Relaxed surfaces of YNi5 (P6/mmm)

Miller indices refer to the conventional cell with roughly a = 4.9 Å, c = 4.0 Å. A slab's termination, or an adsorbate's site, needn't be the most stable one. Unless it was free, the lattice is the bulk crystal's, which may come from another functional.

A (0001) slab (15 Ni and 3 Y atoms, net moment 5.3 μB), relaxed in RPBE with the first 9 atoms held:
18
Lattice="4.9345 0 0 -2.4673 4.2734 0 0 0 25.2965" pbc="T T F"
Ni 2.467 0 6.456
Ni -1.234 2.137 6.456
Ni 1.234 2.137 6.456
Y 0 0 8.324
Ni 2.467 1.424 8.413
Ni 0 2.849 8.413
Ni 2.467 0 10.399
Ni -1.234 2.137 10.399
Ni 1.234 2.137 10.399
Y 0 0 12.328
Ni 2.467 1.424 12.409
Ni 0 2.849 12.409
Ni 2.467 0 14.406
Ni -1.234 2.137 14.406
Ni 1.234 2.137 14.406
Y 0 0 16.161
Ni 2.467 1.424 16.395
Ni 0 2.849 16.395

A (0001) slab (15 Ni and 3 Y atoms, net moment 5.3 μB), relaxed in RPBE with the first 9 atoms held:
18
Lattice="4.9345 0 0 -2.4673 4.2734 0 0 0 25.2965" pbc="T T F"
Ni 2.467 1.424 6.404
Ni 0 2.849 6.404
Y 0 0 6.607
Ni 2.467 0 8.391
Ni -1.234 2.137 8.391
Ni 1.234 2.137 8.391
Y 0 0 10.399
Ni 2.467 1.424 10.399
Ni 0 2.849 10.399
Ni 2.467 0 12.398
Ni -1.234 2.137 12.398
Ni 1.234 2.137 12.398
Ni 2.467 1.424 14.383
Ni 0 2.849 14.383
Y 0 0 14.473
Ni 2.467 0 16.34
Ni -1.234 2.137 16.34
Ni 1.234 2.137 16.34

A (0001) slab with O added as an adsorbate (45 Ni, 1 O and 9 Y atoms, net moment 16.5 μB), relaxed in RPBE with the first 27 atoms held:
55
Lattice="0 8.5468 0 -7.4018 4.2734 0 0 0 25.2965" pbc="T T F"
Ni -3.701 2.137 6.456
Ni -1.234 2.137 6.456
Ni -4.935 4.273 6.456
Ni 0 4.273 6.456
Ni -6.168 6.41 6.456
Ni -3.701 6.41 6.456
Ni -1.234 6.41 6.456
Ni -2.467 8.547 6.456
Ni -6.168 10.684 6.456
Y 0 0 8.324
Y -2.467 4.273 8.324
Y -4.935 8.547 8.324
Ni -2.467 1.424 8.413
Ni -4.935 2.849 8.413
Ni 0 2.849 8.413
Ni -4.935 5.698 8.413
Ni 0 5.698 8.413
Ni -2.467 7.122 8.413
Ni -3.701 2.137 10.399
Ni -1.234 2.137 10.399
Ni -4.935 4.273 10.399
Ni 0 4.273 10.399
Ni -6.168 6.41 10.399
Ni -3.701 6.41 10.399
Ni -1.234 6.41 10.399
Ni -2.467 8.547 10.399
Ni -6.168 10.684 10.399
Y -2.467 4.273 12.302
Y -4.933 8.544 12.335
Y -0.002 0.004 12.359
Ni -4.949 5.693 12.409
Ni -7.39 7.127 12.409
Ni -2.455 7.132 12.409
Ni -7.396 9.981 12.405
Ni -2.477 9.963 12.409
Ni -4.945 11.396 12.405
Ni -1.233 2.136 14.359
Ni -4.948 4.262 14.4
Ni -6.165 6.409 14.435
Ni -3.701 6.411 14.373
Ni -1.217 6.416 14.4
Ni -7.376 8.542 14.403
Ni -2.468 8.544 14.435
Ni -6.159 10.667 14.418
Ni -3.709 10.658 14.403
Y -2.469 4.276 16.089
Y -4.926 8.533 16.163
Y -0.011 0.019 16.31
Ni -2.48 1.507 16.449
Ni -4.904 2.84 16.389
Ni -0.065 2.901 16.449
Ni -4.825 5.664 16.38
Ni -0.007 5.667 16.389
Ni -2.492 7.01 16.38
O -0.923 1.599 17.495

A (0001) slab with O added as an adsorbate (45 Ni, 1 O and 9 Y atoms, net moment 16.8 μB), relaxed in RPBE with the first 27 atoms held:
55
Lattice="0 8.5468 0 -7.4018 4.2734 0 0 0 25.2965" pbc="T T F"
Ni -3.701 2.137 6.456
Ni -1.234 2.137 6.456
Ni -4.935 4.273 6.456
Ni 0 4.273 6.456
Ni -6.168 6.41 6.456
Ni -3.701 6.41 6.456
Ni -1.234 6.41 6.456
Ni -2.467 8.547 6.456
Ni -6.168 10.684 6.456
Y 0 0 8.324
Y -2.467 4.273 8.324
Y -4.935 8.547 8.324
Ni -2.467 1.424 8.413
Ni -4.935 2.849 8.413
Ni 0 2.849 8.413
Ni -4.935 5.698 8.413
Ni 0 5.698 8.413
Ni -2.467 7.122 8.413
Ni -3.701 2.137 10.399
Ni -1.234 2.137 10.399
Ni -4.935 4.273 10.399
Ni 0 4.273 10.399
Ni -6.168 6.41 10.399
Ni -3.701 6.41 10.399
Ni -1.234 6.41 10.399
Ni -2.467 8.547 10.399
Ni -6.168 10.684 10.399
Y 0 0 12.342
Ni -2.452 1.416 12.412
Ni -4.95 2.858 12.412
Y -2.473 4.264 12.374
Ni -4.93 5.712 12.399
Ni -0.01 5.687 12.399
Ni -7.392 7.133 12.399
Ni -2.472 7.108 12.399
Y -4.929 8.556 12.374
Ni -3.701 2.137 14.367
Ni -1.198 2.128 14.404
Ni -4.96 4.3 14.404
Ni 0 4.273 14.402
Ni -6.156 6.431 14.396
Ni -3.701 6.41 14.402
Ni -1.246 6.389 14.396
Ni -2.442 8.52 14.404
Ni -6.204 10.692 14.404
Y 0 0 16.168
Ni -2.365 1.365 16.357
Ni -5.037 2.908 16.357
Y -2.573 4.09 16.412
Ni -0.11 5.616 16.383
Ni -4.918 5.834 16.383
Ni -2.483 6.986 16.383
Ni -7.292 7.204 16.383
Y -4.829 8.73 16.412
O -3.701 2.137 17.457
